Relaxed structures from a DFT study of an O vacancy near the interface of amorphous Al2O3 on amorphous SiO2

They can include metastable forms and reference structures, such as a clean host or a free molecule. Learned potentials proposed many of the starting structures, and made any amorphous part.

A periodic cell (Al52O147Si35), relaxed in HSE06:
234
Lattice="11 0 0 0 11 0 0 0 24.3453" pbc="T T T"
Al 5.417 1.045 0.072
Al 2.45 2.859 0.065
O 0.861 2.092 0.202
O 3.967 8.989 0.248
O 3.034 6.128 0.338
Si 7.089 7.352 0.266
O 4.071 2.139 0.402
Si 8.893 5.016 0.415
Al 5.945 4.798 0.611
O 2.171 10.641 0.65
Al 10.384 2.975 0.769
Al 0.457 0.447 0.859
O 9.634 1.449 1.227
O 7.583 4.331 1.194
O 6.018 6.514 1.206
Al 9.835 7.709 1.182
O 8.082 8.27 1.218
O 9.529 6.004 1.609
O 1.829 8.153 1.562
Al 3.681 10.261 1.563
O 5.124 0.265 1.696
O 2.568 3.503 1.733
Al 2.374 6.475 1.891
Al 4.134 2.868 2.119
O 5.37 4.061 2.084
O 10.867 3.589 2.357
Al 8.529 1.254 2.57
O 10.5 8.487 2.557
O 0.473 10.901 2.583
O 7.499 10.834 2.723
O 1.184 5.574 2.833
Al 7.423 9.084 2.795
Al 1.188 9.252 2.844
Al 5.395 6.798 2.925
Al 7.088 4.116 3.01
Al 10.297 5.179 2.977
O 5.831 8.457 2.958
O 7.098 2.263 3.068
Al 1.503 3.717 3.126
O 3.01 9.973 3.148
Al 5.927 0.871 3.236
O 3.634 6.551 3.205
O 4.377 1.968 3.614
O 8.724 4.419 3.693
O 1.6 2.046 3.912
O 6.304 5.602 3.925
Al 0.276 0.927 3.998
O 9.55 1.383 4.006
O 8.399 8.413 4.072
O 10.181 6.269 4.328
Al 10.184 7.999 4.314
O 2.732 4.115 4.385
O 0.952 8.589 4.482
Al 3.835 10.348 4.655
O 5.54 10.849 4.657
Al 3.015 5.792 4.757
Al 3.112 2.383 4.968
Al 9.11 5.2 5.34
O 10.825 3.304 5.444
Al 9.353 2.38 5.457
O 0.222 10.918 5.496
O 2.963 0.574 5.597
O 3.541 8.859 5.584
Al 6.19 5.957 5.748
O 4.373 5.737 5.821
Al 7.872 8.227 5.774
Al 1.858 8.371 5.937
O 7.972 6.404 5.976
O 8.34 3.674 6.075
O 1.972 6.631 6.098
O 6.084 7.752 6.14
O 7.959 10.047 6.095
Al 6.494 0.048 6.207
O 9.821 8.349 6.18
Al 9.672 10.429 6.46
Al 1.583 0.175 6.605
O 6.55 1.69 6.574
O 3.483 3.004 6.668
O 10.27 5.494 6.726
O 9.451 1.233 6.772
Al 4.713 8.565 6.856
Al 10.942 3.939 7.041
O 6.064 4.615 7.011
Al 7.07 3.19 7.156
Al 4.307 4.575 7.261
O 1.683 9.528 7.343
O 5.591 10.022 7.251
Al 9.8 6.927 7.615
O 1.246 1.477 7.716
O 1.51 4.26 7.686
Al 1.814 5.972 7.804
Al 2.488 2.839 8.245
O 10.11 10.482 8.196
Al 10.485 1.32 8.343
O 3.504 5.885 8.33
O 10.097 3.117 8.387
O 0.447 6.97 8.459
O 8.749 8.127 8.525
O 3.989 8.758 8.496
O 8.689 5.707 8.748
O 7.324 3.312 8.954
O 4.23 3.63 8.966
Al 2.424 9.386 9.005
Al 5.698 9.609 8.99
Al 8.921 9.716 9.238
Al 8.946 4.06 9.345
O 7.307 10.39 9.324
Al 7.729 7.01 9.417
O 6.207 7.925 9.633
O 5.043 0.112 9.715
Al 5.8 3.654 9.842
O 1.915 2.738 9.939
O 2.414 10.861 9.958
Al 3.692 5.346 10.122
O 10.817 1.036 10.18
O 1.743 5.458 10.199
Al 0.669 6.88 10.238
O 1.887 8.212 10.296
O 5.595 5.295 10.395
Al 6.653 0.639 10.517
Al 1.567 1.244 10.803
O 9.506 9.876 10.846
O 8.276 1.224 10.918
O 9.738 4.163 10.893
O 5.904 2.406 11.109
O 7.768 6.749 11.146
O 3.994 6.874 11.115
Al 4.008 10.826 11.1
Si 9.636 0.422 11.209
Al 5.847 6.968 11.231
O 10.309 7.254 11.185
Al 1.518 3.96 11.288
Si 2.919 7.982 11.612
O 3.32 4.148 11.685
O 3.672 9.323 11.869
O 5.792 10.91 11.94
O 3.072 0.981 12.052
O 0.93 2.365 12.187
Si 9.045 7.074 12.152
O 7.573 3.976 12.264
Si 9.153 4.289 12.394
Si 6.422 2.947 12.608
O 0.909 4.941 12.631
O 10.169 0.632 12.718
O 1.993 7.368 12.761
O 6.007 7.735 12.813
O 9.251 5.75 13.05
O 8.568 8.239 13.161
Si 10.779 2.014 13.313
O 5.298 3.844 13.345
Si 3.699 4.015 13.28
O 9.725 3.2 13.408
Si 6.071 0.229 13.5
O 6.839 1.671 13.513
Si 1.659 5.98 13.571
Si 3.221 1.096 13.685
Si 7.073 8.395 13.817
O 3.096 2.678 13.996
O 3.088 5.307 14.043
O 6.865 9.999 14.125
O 4.629 0.488 14.179
O 2.101 0.188 14.402
O 0.737 6.427 14.796
O 0.167 1.756 14.851
O 7.042 7.731 15.294
Si 1.064 0.627 15.566
O 0.205 10.407 16.139
Si 0.064 6.508 16.238
O 9.865 5.438 16.445
O 10.459 7.983 16.512
O 1.911 1.269 16.76
Si 6.904 7.809 16.894
O 1.203 6.193 17.324
O 5.469 7.189 17.311
Si 10.746 9.366 17.285
O 7.119 9.382 17.376
O 8.24 1.148 17.627
O 7.884 6.718 17.577
O 1.671 3.639 17.75
Si 8.904 5.49 17.751
O 8.266 3.98 17.905
O 3.211 8.123 17.88
Si 1.897 2.1 18.121
O 9.481 9.926 18.101
Si 8.007 10.56 18.121
Si 1.905 5.137 18.297
O 3.48 5.531 18.298
Si 4.259 6.966 18.322
O 0.837 9.125 18.434
Si 8.078 2.508 18.568
O 3.315 1.94 18.883
Si 2.329 8.933 18.948
O 9.788 5.953 19.032
O 0.786 1.442 19.135
O 2.994 10.372 19.135
O 6.576 2.303 19.164
O 7.322 10.798 19.588
O 1.172 5.18 19.749
Si 3.426 0.695 19.913
O 9.09 2.451 19.87
O 4.724 7.167 19.875
Si 6.42 1.03 20.169
Si 10.73 5.675 20.313
O 2.376 8.094 20.331
O 4.923 0.532 20.382
Si 0.828 1.244 20.759
O 2.382 0.953 21.146
Si 3.692 7.513 21.089
Si 9.738 3.073 21.226
O 9.822 4.658 21.19
O 10.86 0.117 21.368
O 0.277 2.611 21.399
O 0.043 6.825 21.362
O 6.831 1.562 21.612
O 3.396 6.252 22.027
O 4.334 8.706 21.975
O 9.866 8.906 22.123
O 8.946 2.651 22.589
Si 0.008 7.847 22.586
Si 10.031 10.427 22.587
O 8.575 0.076 22.809
Si 7.823 1.493 22.856
O 1.478 8.466 22.857
O 2.528 4.035 23.188
Si 3.488 5.316 23.348
Si 5.017 9.208 23.319
O 5.288 10.764 23.297
O 5.033 4.827 23.539
O 6.335 8.302 23.591
O 7.969 6.162 23.911
O 10.537 7.301 24.027
O 10.77 10.404 24.017
O 6.97 1.769 24.193
Al 2.137 8.948 24.335

A periodic cell (Al52O147Si35, charge -1, net moment 1 μB), relaxed in HSE06:
234
Lattice="11 0 0 0 11 0 0 0 24.3453" pbc="T T T"
Al 2.463 2.828 0.034
Al 2.148 8.937 0.004
Al 5.42 1.02 0.081
O 0.867 2.069 0.179
O 2.989 6.128 0.283
Si 7.122 7.36 0.262
O 3.98 8.968 0.251
O 4.087 2.128 0.396
Si 8.904 5.012 0.406
Al 5.947 4.805 0.594
O 2.195 10.635 0.642
Al 10.392 2.958 0.756
Al 0.48 0.427 0.861
O 9.634 1.44 1.216
O 7.583 4.33 1.166
O 6.037 6.519 1.178
Al 9.861 7.702 1.221
O 8.111 8.27 1.225
O 9.543 5.991 1.601
O 1.839 8.157 1.579
Al 3.689 10.234 1.582
O 5.138 0.225 1.684
O 2.561 3.499 1.677
Al 2.373 6.467 1.861
Al 4.125 2.89 2.12
O 5.368 4.071 2.059
O 10.871 3.583 2.333
Al 8.525 1.265 2.566
O 10.529 8.467 2.598
O 0.485 10.884 2.58
O 7.508 10.837 2.72
O 1.195 5.557 2.808
Al 7.44 9.088 2.809
Al 5.412 6.795 2.901
O 5.849 8.453 2.936
Al 1.206 9.231 2.913
O 7.084 2.263 3.041
Al 7.088 4.116 2.998
Al 10.304 5.17 2.979
Al 1.514 3.705 3.085
O 3.66 6.531 3.128
Al 5.919 0.86 3.23
O 3.016 9.956 3.164
O 4.384 1.941 3.576
O 8.728 4.41 3.666
O 1.584 2.054 3.892
O 6.31 5.601 3.898
Al 0.265 0.93 3.981
O 9.55 1.421 3.991
O 8.411 8.43 4.086
O 2.837 4.066 4.253
O 10.168 6.268 4.313
Al 10.206 7.999 4.372
O 0.954 8.626 4.57
Al 3.034 5.748 4.667
Al 3.826 10.326 4.688
O 5.533 10.838 4.65
Al 3.125 2.378 4.94
Al 9.088 5.204 5.325
Al 9.37 2.409 5.458
O 10.83 3.347 5.457
O 0.19 10.975 5.493
O 2.962 0.604 5.569
O 3.539 8.849 5.611
Al 6.175 5.965 5.739
O 4.373 5.724 5.766
O 1.896 6.477 5.843
Al 7.856 8.233 5.787
O 7.941 6.407 5.927
O 8.298 3.67 6.032
Al 1.877 8.286 6.063
O 7.947 10.063 6.095
Al 6.47 0.046 6.212
O 6.066 7.748 6.19
O 9.785 8.344 6.209
Al 9.657 10.46 6.464
Al 1.571 0.248 6.586
O 6.499 1.692 6.57
O 3.447 3.041 6.64
O 10.202 5.507 6.719
O 9.419 1.265 6.773
Al 4.671 8.543 6.918
O 6.051 4.619 7
Al 7.047 3.187 7.139
Al 10.972 4.006 7.053
Al 4.293 4.593 7.23
O 5.573 10.02 7.255
O 1.68 9.677 7.353
Al 9.767 6.922 7.645
O 1.216 1.564 7.688
O 1.526 4.376 7.708
Al 1.868 6.147 7.669
Al 2.459 2.916 8.238
O 10.078 10.52 8.199
Al 10.468 1.363 8.33
O 3.544 5.905 8.3
O 10.089 3.162 8.377
O 0.359 6.878 8.509
O 8.727 8.141 8.547
O 4.02 8.816 8.588
O 8.616 5.717 8.739
O 7.3 3.302 8.945
O 4.214 3.644 8.96
Al 2.388 9.361 8.974
Al 5.68 9.647 9.005
Al 8.902 9.736 9.236
Al 8.914 4.079 9.329
O 7.294 10.422 9.329
Al 7.706 7.03 9.437
O 5.036 0.166 9.728
O 6.208 7.958 9.68
Al 5.779 3.658 9.841
O 1.915 2.751 9.941
O 2.389 10.84 9.976
Al 3.693 5.382 10.086
O 10.801 1.064 10.172
Al 0.673 6.84 10.243
O 1.796 5.461 10.281
O 1.867 8.201 10.313
O 5.596 5.304 10.396
Al 6.641 0.662 10.53
Al 1.559 1.246 10.78
O 9.495 9.89 10.844
O 8.267 1.242 10.938
O 9.674 4.181 10.892
O 5.903 2.428 11.133
O 4 6.884 11.122
Al 3.972 10.815 11.078
Si 9.629 0.437 11.202
O 7.776 6.753 11.166
Al 5.841 6.978 11.245
O 10.335 7.245 11.227
Al 1.57 3.957 11.316
Si 2.909 7.982 11.612
O 3.352 4.112 11.732
O 3.658 9.325 11.89
O 5.8 10.893 11.942
O 3.08 0.987 12.055
O 0.94 2.357 12.186
Si 9.057 7.07 12.165
O 7.55 3.994 12.336
Si 9.132 4.294 12.405
Si 6.412 2.943 12.64
O 10.171 0.633 12.714
O 0.923 4.912 12.67
O 2.02 7.356 12.792
O 6.01 7.72 12.842
O 9.254 5.75 13.074
O 8.578 8.239 13.177
Si 10.783 2.016 13.3
Si 3.698 3.99 13.323
O 9.728 3.198 13.402
O 5.295 3.81 13.422
Si 6.068 0.212 13.498
O 6.837 1.653 13.526
Si 1.674 5.968 13.587
Si 3.222 1.078 13.682
Si 7.082 8.389 13.827
O 3.085 2.651 14.036
O 3.09 5.285 14.09
O 6.862 9.988 14.145
O 4.627 0.467 14.186
O 2.099 0.165 14.399
O 0.168 1.755 14.844
O 0.748 6.426 14.814
O 7.068 7.723 15.31
Si 1.062 0.623 15.55
O 0.195 10.413 16.139
Si 0.069 6.508 16.246
O 9.866 5.443 16.466
O 10.464 7.983 16.528
O 1.909 1.262 16.752
Si 6.911 7.803 16.902
O 1.198 6.193 17.346
O 5.472 7.179 17.306
Si 10.749 9.373 17.287
O 7.12 9.376 17.39
O 8.242 1.146 17.632
O 7.885 6.718 17.609
O 1.665 3.633 17.752
Si 8.911 5.494 17.773
O 8.274 3.981 17.922
O 3.207 8.108 17.867
Si 1.894 2.091 18.11
O 9.484 9.925 18.11
Si 8.009 10.556 18.127
Si 1.903 5.128 18.305
O 3.48 5.52 18.3
Si 4.259 6.957 18.313
O 0.849 9.147 18.433
Si 8.085 2.505 18.574
O 3.312 1.936 18.876
Si 2.341 8.933 18.936
O 0.786 1.426 19.123
O 9.793 5.952 19.058
O 3.033 10.362 19.112
O 6.582 2.305 19.169
O 7.322 10.798 19.592
O 1.176 5.165 19.76
Si 3.432 0.689 19.902
O 9.097 2.44 19.874
O 4.726 7.168 19.863
Si 6.426 1.033 20.175
Si 10.739 5.662 20.336
O 2.384 8.102 20.324
O 4.926 0.546 20.387
Si 0.828 1.227 20.747
O 2.38 0.925 21.13
Si 3.695 7.506 21.083
Si 9.748 3.054 21.233
O 9.825 4.639 21.202
O 10.85 0.109 21.351
O 0.291 2.599 21.386
O 0.063 6.796 21.397
O 6.846 1.562 21.614
O 3.385 6.226 21.986
O 4.353 8.676 21.98
O 9.892 8.889 22.114
O 8.967 2.615 22.594
Si 0.033 7.842 22.606
Si 10.04 10.412 22.581
O 8.574 0.043 22.796
Si 7.833 1.466 22.863
O 1.504 8.465 22.857
O 2.549 3.999 23.147
Si 3.478 5.301 23.32
Si 5.028 9.197 23.325
O 5.282 10.756 23.281
O 5.03 4.84 23.522
O 6.366 8.319 23.591
O 8.001 6.174 23.897
O 10.786 10.404 24.003
O 10.568 7.326 24.056
O 6.978 1.737 24.194

A periodic cell (Al52O148Si35), relaxed in r2SCAN:
235
Lattice="11 0 0 0 11 0 0 0 24.3453" pbc="T T T"
O 2.954 6.259 0.133
Al 2.573 2.968 0.231
Si 7.133 7.344 0.195
Al 2.304 8.125 0.163
Al 5.257 0.973 0.259
Si 8.943 5.092 0.414
O 4.132 8.653 0.392
O 1.181 1.948 0.558
Al 6.012 4.687 0.6
Al 0.853 0.163 0.78
O 4.045 2.161 0.799
Al 10.637 2.796 0.937
O 1.903 9.761 0.869
O 6.098 6.456 1.141
O 9.504 1.56 1.219
O 7.69 4.304 1.173
Al 9.881 7.704 1.197
O 8.096 8.232 1.212
O 9.611 5.984 1.648
O 2.686 4.066 1.674
O 5.245 0.042 1.792
O 1.724 7.521 1.773
Al 2.435 5.899 1.928
Al 4.436 9.486 1.951
O 5.469 4.111 2.173
Al 4.026 3.159 2.474
O 0.021 3.607 2.482
O 10.466 8.603 2.515
Al 8.568 1.251 2.588
Al 1.351 9.129 2.606
O 0.612 10.877 2.551
O 5.762 8.462 2.733
Al 7.475 9.087 2.74
Al 5.469 6.659 2.841
O 7.574 10.816 2.785
Al 7.181 4.076 3.013
O 7.148 2.247 3.146
Al 10.346 5.17 3.054
O 3.766 6.341 3.119
O 3.204 9.697 3.167
Al 5.958 0.855 3.264
O 1.339 5.443 3.464
O 4.477 1.907 3.671
Al 1.269 3.605 3.789
O 8.811 4.326 3.755
O 6.467 5.655 3.928
Al 0.351 0.749 3.984
O 9.677 1.378 3.98
O 1.668 1.896 4.108
O 8.333 8.401 4.069
O 3.033 3.883 4.278
O 10.06 6.366 4.275
Al 10.218 8.093 4.259
O 1 8.582 4.391
Al 2.941 5.697 4.655
Al 3.882 10.217 4.697
O 5.584 10.754 4.658
Al 3.289 2.203 5.048
Al 9.468 2.483 5.326
O 0.006 3.472 5.292
Al 9.087 5.302 5.353
O 0.277 10.835 5.513
O 3.545 8.764 5.641
O 3.072 0.45 5.669
O 4.352 5.671 5.739
Al 6.173 5.981 5.734
Al 7.883 8.26 5.79
Al 1.833 8.314 5.886
O 8.49 3.715 6.128
O 7.968 6.45 6.061
O 1.969 6.58 6.096
O 6.061 7.771 6.096
O 9.85 8.393 6.145
O 7.991 10.083 6.113
Al 6.505 0.044 6.21
Al 9.705 10.485 6.432
O 6.599 1.704 6.527
Al 1.63 0.113 6.626
O 9.597 1.336 6.664
O 3.55 2.937 6.692
O 10.317 5.555 6.674
Al 4.709 8.531 6.918
Al 10.997 4.012 6.996
O 6.101 4.603 6.957
Al 7.145 3.199 7.123
Al 4.335 4.564 7.219
O 5.599 10.012 7.253
O 1.68 9.469 7.355
O 1.586 4.262 7.631
Al 9.843 6.978 7.591
O 1.301 1.466 7.688
Al 1.872 5.988 7.817
Al 2.532 2.821 8.245
O 10.089 10.563 8.172
Al 10.539 1.371 8.309
O 10.178 3.175 8.347
O 3.581 5.917 8.297
O 0.476 6.985 8.448
O 8.776 8.169 8.497
O 4.005 8.783 8.555
O 8.746 5.739 8.73
O 7.377 3.331 8.925
O 4.26 3.655 8.956
Al 2.417 9.382 9.019
Al 5.701 9.646 8.999
Al 8.923 9.762 9.212
Al 9.001 4.09 9.319
O 7.31 10.437 9.309
Al 7.767 7.037 9.392
O 6.237 7.95 9.601
O 5.043 0.164 9.703
Al 5.845 3.68 9.812
O 1.936 2.745 9.926
O 2.41 10.87 9.958
Al 3.735 5.36 10.102
O 1.778 5.464 10.128
O 10.832 1.083 10.157
Al 0.688 6.882 10.227
O 1.896 8.215 10.313
O 5.635 5.32 10.369
Al 6.659 0.688 10.506
Al 1.578 1.259 10.81
O 9.523 9.908 10.816
O 8.29 1.267 10.904
O 9.785 4.18 10.873
O 5.917 2.442 11.088
O 7.792 6.771 11.122
O 4.013 6.885 11.111
Al 4.018 10.851 11.097
Si 9.65 0.457 11.183
Al 5.872 6.997 11.205
O 10.328 7.278 11.165
Al 1.53 3.981 11.259
Si 2.941 7.995 11.624
O 3.33 4.173 11.671
O 3.699 9.34 11.862
O 5.807 10.946 11.927
O 3.074 0.994 12.06
Si 9.066 7.102 12.134
O 0.946 2.397 12.185
O 7.595 4.012 12.219
Si 9.178 4.315 12.372
Si 6.436 2.995 12.589
O 0.906 5.001 12.564
O 10.188 0.65 12.694
O 2.015 7.404 12.788
O 6.028 7.797 12.767
O 9.267 5.777 13.033
O 8.596 8.277 13.133
Si 10.787 2.032 13.306
O 5.313 3.901 13.321
Si 3.705 4.047 13.271
O 9.735 3.224 13.393
Si 6.094 0.27 13.489
O 6.854 1.719 13.494
Si 1.635 6.006 13.564
Si 3.234 1.119 13.698
Si 7.096 8.44 13.785
O 3.117 2.706 13.992
O 3.061 5.322 14.039
O 6.908 10.046 14.104
O 4.651 0.514 14.174
O 2.122 0.225 14.441
O 0.147 1.757 14.845
O 0.663 6.414 14.766
O 7.04 7.75 15.244
Si 1.056 0.653 15.593
Si 10.95 6.545 16.196
O 0.239 10.404 16.162
O 9.767 5.454 16.426
O 10.31 8.022 16.407
O 1.844 1.353 16.79
Si 6.84 7.856 16.84
O 5.366 7.297 17.208
O 1.096 6.321 17.301
O 7.049 9.43 17.305
Si 10.655 9.357 17.254
O 8.115 1.2 17.619
O 1.707 3.79 17.63
O 7.771 6.742 17.556
Si 8.797 5.514 17.737
O 8.127 4.017 17.917
O 3.168 8.332 17.892
O 9.404 9.991 18.035
Si 1.845 2.267 18.101
Si 7.92 10.601 18.084
Si 1.831 5.269 18.261
O 3.388 5.717 18.291
Si 4.195 7.136 18.279
O 0.669 8.969 18.436
Si 7.944 2.539 18.594
O 3.248 2.029 18.874
O 9.697 6.007 18.993
Si 2.169 8.987 18.974
O 0.676 1.796 19.142
O 6.452 2.29 19.219
O 2.577 10.515 19.187
O 7.225 10.778 19.554
O 1.076 5.223 19.706
O 4.717 7.316 19.819
Si 3.254 0.776 19.907
O 8.969 2.492 19.872
O 4.759 0.404 20.233
Si 6.263 0.959 20.152
Si 10.633 5.73 20.284
O 2.328 8.112 20.333
Si 0.684 1.393 20.73
O 10.754 0.118 21.05
Si 3.662 7.514 21.049
O 2.253 1.158 21.147
O 9.719 4.717 21.149
Si 9.513 3.145 21.268
O 10.93 6.902 21.315
O -0.001 2.573 21.593
O 6.553 1.357 21.662
O 3.45 6.136 21.859
O 4.282 8.617 22.055
O 9.946 9.021 22.208
Si 10.06 10.602 22.443
O 8.487 2.845 22.484
Si 0.028 7.873 22.593
O 8.582 0.216 22.726
Si 7.626 1.511 22.844
O 1.561 8.221 22.938
O 2.599 3.963 23.19
Si 3.506 5.291 23.24
Si 4.976 9.139 23.378
O 5.021 10.716 23.445
O 6.409 8.347 23.544
O 5.037 4.823 23.574
O 10.942 10.887 23.724
O 8.04 6.161 23.867
O 10.468 7.309 24.009
O 6.778 1.723 24.21
O 10.078 4.117 24.268
